Relaxed structures from a DFT study of NH adsorbed on bare Mo(110)

They can include metastable forms and reference structures, such as a clean host or a free molecule. Learned potentials proposed many of the starting structures, and made any amorphous part.

A slab (HMo64N), relaxed in rev-vdW-DF2 with the first 32 atoms held:
66
Lattice="10.9054 0 0 -3.6351 10.2817 0 0 0 24.0312" pbc="T T F"
Mo 0.909 1.286 5.007
Mo 3.635 1.286 5.007
Mo 6.361 1.286 5.007
Mo 9.088 1.286 5.007
Mo 0 3.856 5.007
Mo 2.727 3.856 5.007
Mo 5.453 3.856 5.007
Mo 8.179 3.856 5.007
Mo -0.909 6.426 5.007
Mo 1.817 6.426 5.007
Mo 4.544 6.426 5.007
Mo 7.27 6.426 5.007
Mo -1.817 8.997 5.007
Mo 0.909 8.997 5.007
Mo 3.635 8.997 5.007
Mo 6.361 8.997 5.007
Mo 0 0 7.232
Mo 2.727 0 7.232
Mo 5.453 0 7.232
Mo 8.179 0 7.232
Mo -0.909 2.57 7.232
Mo 1.817 2.57 7.232
Mo 4.544 2.57 7.232
Mo 7.27 2.57 7.232
Mo -1.817 5.141 7.232
Mo 0.909 5.141 7.232
Mo 3.635 5.141 7.232
Mo 6.361 5.141 7.232
Mo -2.727 7.711 7.232
Mo 0 7.711 7.232
Mo 2.727 7.711 7.232
Mo 5.453 7.711 7.232
Mo 2.727 3.835 9.438
Mo 6.381 9.003 9.438
Mo 0.909 1.285 9.464
Mo 3.635 1.282 9.463
Mo 6.36 1.283 9.462
Mo 9.089 1.284 9.466
Mo 0.001 3.854 9.466
Mo 5.445 3.854 9.474
Mo 8.178 3.856 9.461
Mo -0.908 6.428 9.462
Mo 1.825 6.417 9.476
Mo 4.539 6.43 9.481
Mo 7.269 6.434 9.474
Mo -1.815 8.997 9.463
Mo 0.907 8.998 9.454
Mo 3.646 8.992 9.476
Mo 8.186 0.002 11.588
Mo -0.897 2.562 11.594
Mo 1.835 2.578 11.593
Mo 4.537 2.594 11.603
Mo 7.27 2.566 11.604
Mo -1.813 5.142 11.604
Mo 0.909 5.133 11.588
Mo 6.444 5.082 11.604
Mo 0.008 7.702 11.597
Mo 2.674 7.748 11.649
Mo 8.155 7.71 11.603
Mo -0.902 10.277 11.595
Mo 1.828 10.277 11.597
Mo 7.269 10.262 11.593
Mo 3.643 5.122 11.664
Mo 5.473 7.709 11.664
N 4.061 6.767 12.886
H 4.117 6.728 13.911

A slab (HMo64N), relaxed in vdW-DF2 with the first 32 atoms held:
66
Lattice="11.1831 0 0 -3.7277 10.5435 0 0 0 24.6432" pbc="T T F"
Mo 0.932 1.318 5.134
Mo 3.727 1.318 5.134
Mo 6.523 1.318 5.134
Mo 9.319 1.318 5.134
Mo 0 3.954 5.134
Mo 2.796 3.954 5.134
Mo 5.592 3.954 5.134
Mo 8.387 3.954 5.134
Mo -0.932 6.59 5.134
Mo 1.864 6.59 5.134
Mo 4.66 6.59 5.134
Mo 7.456 6.59 5.134
Mo -1.864 9.226 5.134
Mo 0.932 9.226 5.134
Mo 3.727 9.226 5.134
Mo 6.523 9.226 5.134
Mo 0 0 7.417
Mo 2.796 0 7.417
Mo 5.592 0 7.417
Mo 8.387 0 7.417
Mo -0.932 2.636 7.417
Mo 1.864 2.636 7.417
Mo 4.66 2.636 7.417
Mo 7.456 2.636 7.417
Mo -1.864 5.272 7.417
Mo 0.932 5.272 7.417
Mo 3.727 5.272 7.417
Mo 6.523 5.272 7.417
Mo -2.796 7.907 7.417
Mo 0 7.907 7.417
Mo 2.796 7.907 7.417
Mo 5.592 7.907 7.417
Mo 0.932 1.318 9.708
Mo 3.728 1.314 9.708
Mo 6.521 1.316 9.708
Mo 9.322 1.316 9.71
Mo 2.798 3.933 9.682
Mo 0.003 3.952 9.71
Mo 5.583 3.952 9.719
Mo 8.389 3.953 9.701
Mo -0.931 6.593 9.708
Mo 1.872 6.58 9.723
Mo 4.655 6.593 9.729
Mo 7.454 6.598 9.719
Mo -1.86 9.227 9.708
Mo 0.929 9.227 9.694
Mo 3.739 9.221 9.723
Mo 6.544 9.23 9.682
Mo 8.401 0.001 11.881
Mo -0.92 2.628 11.89
Mo 1.883 2.644 11.892
Mo 7.458 2.629 11.903
Mo 4.644 2.672 11.902
Mo 6.627 5.199 11.896
Mo -1.857 5.272 11.904
Mo 0.936 5.258 11.881
Mo 0.009 7.899 11.897
Mo 8.348 7.91 11.902
Mo 2.716 7.964 11.95
Mo -0.922 10.537 11.891
Mo 1.875 10.538 11.897
Mo 7.454 10.522 11.892
Mo 3.742 5.251 11.974
Mo 5.616 7.901 11.973
N 4.135 6.961 13.198
H 4.187 6.924 14.217

A slab (HMo64N), relaxed in RPBE with the first 32 atoms held:
66
Lattice="10.9969 0 0 -3.6656 10.3679 0 0 0 24.2328" pbc="T T F"
Mo 0.917 1.297 5.049
Mo 3.665 1.297 5.049
Mo 6.415 1.297 5.049
Mo 9.164 1.297 5.049
Mo 0 3.888 5.049
Mo 2.749 3.888 5.049
Mo 5.499 3.888 5.049
Mo 8.247 3.888 5.049
Mo -0.917 6.48 5.049
Mo 1.833 6.48 5.049
Mo 4.582 6.48 5.049
Mo 7.331 6.48 5.049
Mo -1.833 9.072 5.049
Mo 0.917 9.072 5.049
Mo 3.665 9.072 5.049
Mo 6.415 9.072 5.049
Mo 0 0 7.293
Mo 2.749 0 7.293
Mo 5.499 0 7.293
Mo 8.247 0 7.293
Mo -0.917 2.592 7.293
Mo 1.833 2.592 7.293
Mo 4.582 2.592 7.293
Mo 7.331 2.592 7.293
Mo -1.833 5.184 7.293
Mo 0.917 5.184 7.293
Mo 3.665 5.184 7.293
Mo 6.415 5.184 7.293
Mo -2.749 7.776 7.293
Mo 0 7.776 7.293
Mo 2.749 7.776 7.293
Mo 5.499 7.776 7.293
Mo 0.916 1.296 9.547
Mo 3.666 1.292 9.547
Mo 6.413 1.294 9.546
Mo 9.166 1.295 9.549
Mo 0.001 3.886 9.549
Mo 2.749 3.866 9.52
Mo 8.246 3.889 9.543
Mo -0.915 6.482 9.545
Mo -1.83 9.073 9.547
Mo 0.916 9.072 9.537
Mo 6.435 9.079 9.52
Mo 5.49 3.887 9.557
Mo 1.84 6.47 9.56
Mo 4.577 6.484 9.565
Mo 7.33 6.488 9.557
Mo 3.677 9.068 9.56
Mo 8.255 0.002 11.681
Mo -0.905 2.584 11.688
Mo 1.852 2.601 11.687
Mo 4.573 2.619 11.697
Mo 7.331 2.588 11.698
Mo 6.503 5.121 11.699
Mo -1.83 5.185 11.698
Mo 0.917 5.177 11.681
Mo 0.011 7.766 11.69
Mo 2.7 7.811 11.75
Mo 8.219 7.775 11.697
Mo 7.329 10.347 11.687
Mo -0.91 10.363 11.689
Mo 1.845 10.36 11.69
Mo 3.675 5.172 11.763
Mo 5.513 7.771 11.763
N 4.094 6.825 12.997
H 4.145 6.789 14.019
